Relaxed structures: amorphous Hf86Si8Lu6 oxide

A learned potential made each cell by melting and quenching, and DFT then relaxed it at 0 K.

A cell of the glass, with its volume free (Hf29Lu2O67Si3), relaxed in r2SCAN+rVV10:
101
Lattice="10.7556 0 0 0 10.7556 0 0 0 10.7556" pbc="T T T"
O 4.088 6.568 0.279
Hf 8.216 2.9 0.374
O 8.018 5.033 0.366
Hf 5.926 5.272 0.518
O 1.616 6.137 0.671
O 4.063 4.158 0.956
O 6.349 7.217 0.988
O 9.297 9.021 0.964
O 2.324 0.223 1.144
Hf 10.534 7.317 1.287
Hf 5.85 0.758 1.495
Si 0.045 4.052 1.511
O 4.926 9.436 1.487
O 6.65 2.631 1.798
Hf 7.507 8.548 1.796
O 9.383 3.352 2.013
Hf 3.075 5.762 1.974
O 1.345 3.246 2.068
O 10.557 5.484 2.248
O 10.24 0.568 2.331
O 0.993 8.445 2.321
Hf 1.289 1.238 2.388
O 6.312 5.074 2.458
O 8.797 7.188 2.519
O 7.438 10.562 2.455
Si 4.831 8.714 2.929
O 4.706 1.541 3.006
Lu 8.443 5.173 2.989
O 4.085 7.287 2.982
Hf 5.612 3.418 3.5
O 6.349 8.373 3.51
O 4 4.666 3.578
Hf 9.013 0.174 3.818
O 2.005 6.417 3.79
O 4.396 9.814 4.03
O 1.923 0.686 4.158
O 8.123 1.945 4.187
Hf 0.961 8.109 4.255
O 9.891 9.094 4.288
O 7.199 4.18 4.643
Hf 3.845 0.907 4.868
O 9.75 4.205 5.031
Hf 3.681 6.087 4.955
Si 8.443 3.221 5.151
O 4.677 2.71 5.302
O 10.124 0.879 5.393
O 10.512 6.872 5.415
Lu 6.021 9.217 5.526
O 1.992 9.161 5.641
O 7.964 10.099 5.678
O 2.282 5.071 5.908
O 7.162 7.417 5.995
O 4.441 7.701 5.996
Hf 9.04 8.181 6.011
Hf 1.058 0.249 6.292
O 2.574 1.611 6.348
Hf 0.324 5.135 6.486
O 4.762 5.131 6.521
O 4.534 10.535 6.47
O 8.299 2.692 6.661
Hf 3.263 3.485 6.904
O 10.274 9.486 7.032
Hf 8.785 0.665 7.091
O 1.242 3.47 7.361
Hf 5.886 6.613 7.381
Hf 3.595 9.04 7.437
O 7.282 5.119 7.589
O 6.819 1.189 7.744
O 9.16 7.253 7.821
O 10.557 1.253 7.862
O 1.202 6.705 7.902
O 2.004 10.192 7.94
Hf 6.682 3.235 8.013
O 5.876 8.885 7.985
O 4.651 2.649 8.126
O 10.114 4.708 8.16
O 4.055 7.23 8.534
Hf 0.071 8.275 8.659
O 8.346 10.274 8.74
Hf 0.216 2.859 9.029
O 3.048 4.486 8.958
Hf 8.652 5.634 9.146
Hf 6.153 10.704 9.123
O 8.382 3.343 9.167
O 6.46 6.566 9.399
O 4.108 9.768 9.429
Hf 2.455 6.356 9.532
O 2.062 1.909 9.686
O 1.89 8.319 9.833
O 0.148 10.025 9.839
O 5.968 3.707 9.934
Hf 3.905 2.933 10.035
Hf 2.154 10.47 10.004
O 10.002 7.01 10.095
Hf 5.262 8.077 10.199
O 4.858 1.149 10.506
Hf 9.119 10.625 10.545
O 9.887 1.719 10.584
O 6.796 9.446 10.615
O 7.355 1.078 10.668
O 0.002 4.131 10.651

A cell of the glass, with its volume free (Hf29Lu2O67Si3), relaxed in r2SCAN+rVV10:
101
Lattice="10.8568 0 0 0 10.8568 0 0 0 10.8568" pbc="T T T"
O 8.734 1.223 0.103
O 5.58 0.01 0.174
O 3.229 6.391 0.193
O 2.975 3.328 0.402
O 3.232 9.137 0.436
O 0.578 7.53 0.603
Hf 10.133 5.889 0.724
O 6.98 3.697 0.965
O 1.032 4.83 1.087
Hf 8.798 2.952 1.16
O 0.092 2.165 1.438
O 0.457 10.191 1.428
Hf 2.999 5.037 1.533
O 9.01 7.593 1.556
O 3.72 0.843 1.696
O 6.465 6.2 1.66
Hf 2.378 10.168 2.029
Si 6.279 4.636 2.081
O 9.212 4.834 2.175
Hf 5.508 10.627 2.206
O 4.717 4.341 2.344
O 7.526 9.936 2.27
Hf 10.578 8.532 2.359
Hf 7.26 7.799 2.468
O 8.987 1.883 2.941
O 1.721 8.53 3.067
O 5.542 8.678 3.119
O 6.293 1.135 3.294
O 10.767 6.748 3.318
O 7.041 4.331 3.506
Hf 0.174 2.147 3.555
O 2.562 5.567 3.557
O 3.821 10.279 3.634
O 1.381 0.346 3.768
O 9.819 9.881 3.751
Hf 8.127 0.367 3.888
O 2.127 2.736 3.983
Hf 9.368 5.367 4.123
O 10.56 3.859 4.325
O 7.986 7.161 4.253
Hf 1.607 7.151 4.647
Hf 3.149 1.024 4.77
O 4.427 2.622 4.837
Hf 3.129 4.247 4.964
Hf 4.982 9.084 5.016
Hf 6.31 3.349 5.092
O 10.137 1.296 5.328
O 3.676 7.674 5.294
O 7.09 9.898 5.409
Hf 0.273 10.245 5.438
O 7.514 1.687 5.459
O 4.969 4.969 5.708
O 10.706 6.198 5.664
O 8.013 4.477 5.756
O 4.65 0.025 5.941
O 1.331 8.674 5.879
Hf 7.945 8.078 6.144
O 9.656 8.968 6.175
O 2.41 5.926 6.295
O 2.03 0.586 6.358
O 5.899 7.807 6.43
O 1.974 3.571 6.623
Hf 6.383 0.605 6.865
Hf 4.382 6.561 7.029
O 5.792 2.562 7.107
Hf 9.738 1.745 7.332
O 10.025 3.956 7.32
Si 8.557 4.726 7.262
Hf 0.677 5.46 7.283
O 8.565 6.356 7.372
O 10.748 10.807 7.451
O 8.134 0.899 8.033
Si 2.63 3.665 8.112
O 3.902 4.65 8.153
O 8.046 8.649 8.198
Lu 10.308 8.743 8.302
Hf 1.798 0.455 8.423
O 7.761 3.995 8.438
O 5.962 10.245 8.398
O 5.935 5.978 8.47
Hf 5.777 3.848 8.617
O 0.789 6.978 8.578
O 3.73 7.858 8.645
O 2.938 2.233 8.702
O 1.433 4.359 8.983
O 0.082 1.775 9.053
O 3.616 -0.001 9.194
Hf 7.431 7.083 9.248
O 1.233 9.584 9.345
Hf 4.737 9.287 9.727
Lu 7.572 10.51 9.88
O 5.415 2.6 10.004
O 9.069 6.457 10.009
Hf 2.056 7.725 10.117
O 9.548 9.731 10.083
O 6.497 8.421 10.449
O 1.747 1.078 10.645
Hf 3.897 1.51 10.622
Hf 1.001 3.177 10.692
O 9.908 3.969 10.658
Hf 10.592 0.39 10.775

A cell of the glass, with its volume free (Hf29Lu2O65Si2), relaxed in r2SCAN+rVV10:
98
Lattice="10.7615 0 0 0 10.7615 0 0 0 10.7615" pbc="T T T"
Si 3.22 7.861 0.141
O 1.69 8.467 0.169
O 6.278 1.606 0.288
Hf 10.108 6.565 0.282
O 9.365 8.561 0.335
O 3.697 1.039 0.368
O 4.019 9.266 0.393
O 3.569 3.583 0.54
O 8.173 6.147 0.551
O 1.348 1.795 0.748
Hf 2.15 10.461 0.693
O 5.676 5.011 0.856
Si 9.57 10.033 1.044
O 3.375 6.542 1.068
Hf 5.442 3.01 1.31
O 6.363 7.844 1.331
O 9.477 2.649 1.72
O 0.278 10.138 1.783
O 0.023 6.8 2.119
O 8.379 10.222 2.091
Hf 6.97 5.875 2.259
Hf 2.341 2.48 2.436
O 6.821 3.746 2.584
O 1.171 4.051 2.615
Lu 2.002 6.119 2.743
Hf 6.699 9.354 2.711
O 2.553 0.023 2.771
O 5.307 0.038 3.049
O 4.323 2.598 2.976
O 8.731 5.243 3.187
Hf 8.636 3.194 3.316
O 7.76 7.573 3.372
O 5.252 8.261 3.603
Hf 0.73 10.478 3.843
O 7.431 1.673 3.939
O 2.642 7.824 3.852
Hf 9.68 6.944 3.97
O 5.786 5.792 4.079
Hf 3.818 9.583 4.122
O 9.929 0.808 4.198
O 1.554 2.022 4.206
O 2.855 4.693 4.281
O 10.551 8.723 4.348
Hf 5.439 1.616 4.413
O 0.615 6.05 4.715
Hf 0.989 3.917 4.831
O 7.161 9.628 4.827
O 9.729 3.465 5.05
Hf 6.493 7.495 5.159
O 2.012 9.808 5.246
Hf 8.399 0.492 5.352
Hf 4.427 5.084 5.379
O 4.463 0.263 5.492
Hf 1.715 7.798 5.731
O 8.498 6.942 5.762
O 4.851 3.181 5.868
O 4.716 8.599 5.897
O 6.596 1.278 6.136
O 3.179 6.377 6.427
O 5.705 6.051 6.675
O 0.814 4.016 6.817
Hf 5.915 10.136 6.824
O 9.416 1.261 6.981
O 7.522 3.651 7.016
O 0.134 7.872 6.993
Hf 9.507 3.254 7.139
O 8.05 10.089 7.085
O 6.684 8.175 7.19
Hf 8.94 8.258 7.319
O 2.53 8.538 7.517
Hf 5.82 2.635 7.621
Hf 4.483 7.619 7.695
Lu 7.311 5.505 8.133
O 9.56 4.928 8.224
O 4.847 9.583 8.445
O 6.558 0.909 8.467
O 9.969 9.63 8.568
O 4.221 1.724 8.667
Hf 0.81 4.891 8.73
Hf 8.593 0.433 8.835
Hf 1.054 8.821 8.796
O 5.66 4.184 8.934
O 8.554 7.194 8.918
O 0.817 2.767 9.088
O 2.814 4.408 9.081
O 8.92 2.427 9.178
O 0.598 6.825 9.402
O 5.841 6.785 9.364
O 3.434 7.119 9.461
O 1.74 10.667 9.515
Hf 2.684 2.374 9.781
Hf 5.248 0.223 9.976
O 7.128 9.874 10.042
Hf 4.364 5.306 10.129
Hf 7.266 7.92 10.351
O 9.612 0.468 10.681
Hf 10.248 2.563 10.703
O 10.712 4.625 10.654

A cell of the glass, with its volume free (Hf29Lu2O67Si3), relaxed in r2SCAN+rVV10:
101
Lattice="10.7306 0 0 0 10.7306 0 0 0 10.7306" pbc="T T T"
O 3.572 2.722 0.228
Hf 4.428 7.219 0.161
O 10.224 4.679 0.298
O 3.779 5.324 0.323
O 8.493 6.432 0.267
Hf 10.471 6.749 0.278
Hf 2.003 4.399 0.368
O 0.322 8.974 0.47
O 8.539 9.146 0.459
Hf 10.41 2.133 0.76
Hf 8.071 4.501 1.015
Hf 1.996 10.109 0.97
O 2.721 8.013 1.132
O 6.064 4.255 1.292
O 6.154 7.656 1.274
O 8.789 2.806 1.639
O 1.188 3.098 1.676
O 4.058 10.109 1.674
O 10.501 0.498 1.879
O 6.07 1.313 1.938
Hf 4.182 1.72 1.921
O 1.546 5.653 1.913
O 10.292 7.273 2.191
Hf 9.56 9.326 2.181
O 2.314 0.928 2.328
Si 6.496 7.862 2.833
O 7.916 5.147 2.939
Hf 1.746 7.455 2.905
O 1 9.376 2.881
O 3.936 3.49 3
O 8.083 7.939 3.093
Si 4.413 9.782 3.188
Hf 5.726 4.517 3.349
O 8.495 10.541 3.295
O 5.98 9.327 3.364
Lu 1.821 3.99 3.553
Hf 6.932 0.911 3.679
O 5.644 6.725 3.652
Hf 0.87 0.558 3.8
O 4.553 0.521 3.905
Hf 9.213 6.424 3.898
O 3.536 8.577 3.854
O 0.43 2.435 4.234
O 6.469 2.931 4.171
O 2.628 6.212 4.276
O 0.276 7.329 4.432
O 10.495 4.888 4.53
O 2.321 0.17 5.123
O 8.509 1.718 5.19
O 5.032 5.127 5.429
Hf 4.217 7.278 5.442
O 10.538 10.661 5.416
Hf 9.763 3.23 5.538
O 6.378 0.458 5.64
O 8.498 6.57 5.733
O 1.978 4.14 5.797
Hf 1.09 6.055 5.752
Hf 4.226 0.458 6.047
O 8.478 9.025 6.031
O 4.364 2.459 6.121
O 8.024 4.152 6.207
Lu 6.572 2.558 6.398
Hf 8.73 0.116 6.48
O 5.784 7.404 6.555
O 3.577 9.124 6.585
O 0.713 8.051 6.722
Hf 3.717 4.198 6.778
Hf 1.307 10.094 6.755
Hf 6.869 5.758 6.85
O 2.872 6.352 6.884
O 10.412 2.953 7.349
Hf 9.291 7.776 7.296
O 2.469 0.892 7.55
O 10.701 5.776 7.45
O 5.722 4.306 7.828
O 10.291 10.489 7.836
O 5.028 0.306 7.877
O 7.828 1.494 7.864
O 7.957 6.578 8.314
Hf 1.678 7.324 8.436
O 3.375 3.641 8.71
O 8.304 9.102 8.667
O 1.872 9.299 8.663
Hf 4.061 9.561 8.695
Hf 10.37 4.275 8.804
O 3.525 7.486 9.157
O 10.399 7.781 9.187
Hf 2.497 1.703 9.342
Si 7.864 2.082 9.377
O 8.577 3.593 9.482
O 0.952 3.061 9.762
O 1.243 5.802 9.764
O 5.542 8.747 9.807
Hf 9.917 9.946 9.759
O 6.39 2.49 9.909
Hf 5.157 4.129 9.929
O 5.934 6.04 9.927
Hf 7.32 7.814 9.98
O 3.358 0.073 10.183
O 8.953 1.101 10.15
O 0.91 0.65 10.321

A cell of the glass, with its volume free (Hf29Lu2O67Si3), relaxed in r2SCAN+rVV10:
101
Lattice="10.7675 0 0 0 10.7675 0 0 0 10.7675" pbc="T T T"
O 8.874 2.829 0.342
O 0.176 0.038 0.439
O 3.435 3.973 0.403
Hf 7.032 7.801 0.436
Hf 9.473 4.904 0.464
O 3.209 9.426 0.565
Hf 10.586 1.973 0.992
O 0.418 3.967 1.204
Hf 5.358 4.515 1.23
Hf 10.17 8.735 1.405
O 6.108 6.276 1.623
O 10.466 6.394 1.619
O 5.353 0.449 1.844
Si 2.794 8.935 2.04
Hf 2.314 3.785 2.11
O 8.235 5.004 2.06
O 8.473 7.821 2.055
O 1.288 8.312 2.227
O 6.124 8.608 2.162
O 1.249 1.967 2.373
O 6.206 3.234 2.481
O 7.889 10.494 2.491
O 3.722 7.802 2.64
Si 6.336 10.12 2.59
O 9.386 2.085 2.771
O 3.998 4.841 2.756
O 3.52 2.294 2.896
Si 0.087 5.876 3.116
O 10.385 9.923 3.071
O 1.674 5.478 3.184
O 2.577 10.126 3.172
Hf 7.185 6.868 3.302
Hf 8.122 3.568 3.453
Hf 5.234 1.72 3.722
O 10.147 4.548 3.809
Hf 9.054 0.451 3.956
Hf 2.036 1.138 4.02
Hf 3.484 6.395 3.958
O 10.538 7.116 4.134
O 5.742 10.397 4.098
O 7.211 1.789 4.213
Hf 1.05 8.881 4.35
O 5.423 6.653 4.416
O 7.536 5.292 4.626
O 0.063 1.225 4.876
O 1.9 3.128 4.94
O 7.663 8.175 4.892
O 3.713 1.308 5.202
O 2.226 7.45 5.19
O 5.363 3.212 5.375
Hf 10.663 3.328 5.444
O 8.699 3.117 5.502
O 10.305 9.338 5.62
O 1.883 10.386 5.629
O 8.22 0.206 5.827
Hf 5.868 5.246 5.839
O 3.737 5.229 5.863
Hf 6.567 9.62 5.881
Lu 9.454 7.38 5.994
Hf 3.407 3.212 6.234
Hf 7.141 2.071 6.397
O 4.689 9.013 6.481
O 5.704 0.657 6.588
O 0.192 4.873 6.68
Hf 0.109 0.119 6.878
Hf 3.631 10.716 6.92
O 10.764 2.204 7.234
Lu 2.112 6.339 7.182
O 5.983 6.534 7.295
O 6.678 3.939 7.464
O 0.35 7.546 7.485
O 3.492 1.873 7.72
O 8.628 6.763 7.835
O 7.031 9.144 7.788
O 2.39 4.124 8.01
O 1.714 10.577 8.097
O 7.906 1.442 8.184
O 9.803 10.047 8.335
Hf 0.098 3.87 8.493
O 3.311 7.405 8.477
Hf 5.072 8.198 8.469
Hf 7.243 5.592 8.716
O 4.204 10.134 8.819
O 8.879 4.076 9.018
Hf 7.971 10.259 9.126
Hf 10.107 7.424 9.168
Hf 3.045 2.745 9.545
O 0.128 5.615 9.608
O 5.98 6.843 9.745
Hf 7.321 2.593 9.753
O 5.141 2.193 9.865
O 0.953 2.606 9.868
Hf 1.709 10.121 10.051
O 6.085 9.304 10.202
O 6.546 4.372 10.341
O 8.456 6.426 10.345
O 0.617 8.42 10.411
O 7.117 0.745 10.509
O 2.933 0.998 10.524
O 8.766 8.897 10.475
Hf 4.949 0.282 10.562

A cell of the glass, with its volume free (Hf29Lu2O65Si2), relaxed in r2SCAN+rVV10:
98
Lattice="10.6897 0 0 0 10.6897 0 0 0 10.6897" pbc="T T T"
O 2.931 3.176 0.116
O 5.703 7.054 0.053
O 0.325 6.527 0.166
O 5.48 4.048 0.407
O 8.039 4.575 0.41
O 3.028 8.37 0.42
Hf 8.985 0.451 0.476
O 10.525 3.649 0.759
Hf 3.806 10.366 0.848
Hf 6.803 8.651 0.882
O 10.094 9.333 0.936
Hf 2.094 6.617 1.098
O 8.334 7.174 1.062
O 0.239 0.988 1.227
Hf 6.437 5.638 1.262
O 4.863 1.364 1.396
O 8.04 2.115 1.382
O 7.584 10.304 1.708
Hf 4.079 3.404 2
Hf 9.133 3.691 2.242
O 2.508 5.012 2.193
Hf 0.711 10.002 2.345
O 5.357 9.559 2.437
O 2.617 10.504 2.441
O 5.134 5.074 2.741
O 6.566 7.401 2.671
O 7.665 5.021 2.825
O 1.498 7.921 2.828
Hf 6.301 0.88 2.876
O 10.224 5.415 3.004
Hf 8.781 6.809 3.163
O 10.397 2.628 3.252
O 5.875 2.825 3.255
O 4.012 7.603 3.309
O 2.888 2.612 3.354
Si 5.454 8.285 3.496
Lu 1.275 4.044 3.719
O 9.047 8.613 3.865
O 0.32 0.18 3.982
Si 2.617 7.972 4.033
O 7.91 0.621 4.198
Hf 6.421 4.419 4.346
O 5.093 0.599 4.509
Lu 2.491 0.844 4.61
O 8.389 3.351 4.762
Hf 9.711 1.577 4.854
O 2.587 9.318 4.93
O 7.957 6.27 5.012
O 6.043 8.496 4.988
O 2.541 6.985 5.312
Hf 8.032 9.553 5.326
O 0.944 2.241 5.44
O 5.135 5.675 5.491
O 1.839 4.614 5.677
O 6.272 3.174 6.08
O 9.584 10.454 6.109
O 0.081 7.687 6.199
Hf 5.453 1.371 6.309
O 3.476 1.511 6.45
Hf 3.353 5.554 6.583
O 9.988 4.679 6.724
Hf 9.281 6.588 6.733
Hf 6.264 6.908 6.72
O 6.991 0.083 6.784
Hf 1.786 8.435 6.774
O 9.616 2.116 6.93
Hf 8.193 3.607 6.888
O 7.947 8.18 6.893
O 1.513 10.469 6.857
Hf 0.963 3.434 7.087
O 7.469 5.468 7.321
Hf 10.501 0.332 7.802
O 2.913 3.958 7.827
O 2.539 6.872 7.87
O 4.835 5.872 8.148
O 5.611 8.293 8.058
Hf 2.993 0.458 8.186
O 4.997 0.534 8.213
O 1.371 1.739 8.325
O 3.097 9.176 8.345
Hf 6.561 10.042 8.636
O 10.678 9.17 8.677
O 5.631 3.073 8.765
O 9.404 6.527 8.8
O 8.476 3.519 8.92
O 0.559 3.892 9.097
Hf 4.074 7.618 9.342
Hf 4.104 4.231 9.411
O 10.031 1.155 9.592
O 7.382 0.934 9.773
Hf 9.778 4.854 9.933
O 8.033 9.155 9.932
Hf 7.024 2.877 10.148
Hf 9.807 8.069 10.079
O 2.594 0.589 10.243
O 3.284 5.915 10.327
Hf 1.071 2.225 10.409
O 5.357 9.582 10.359
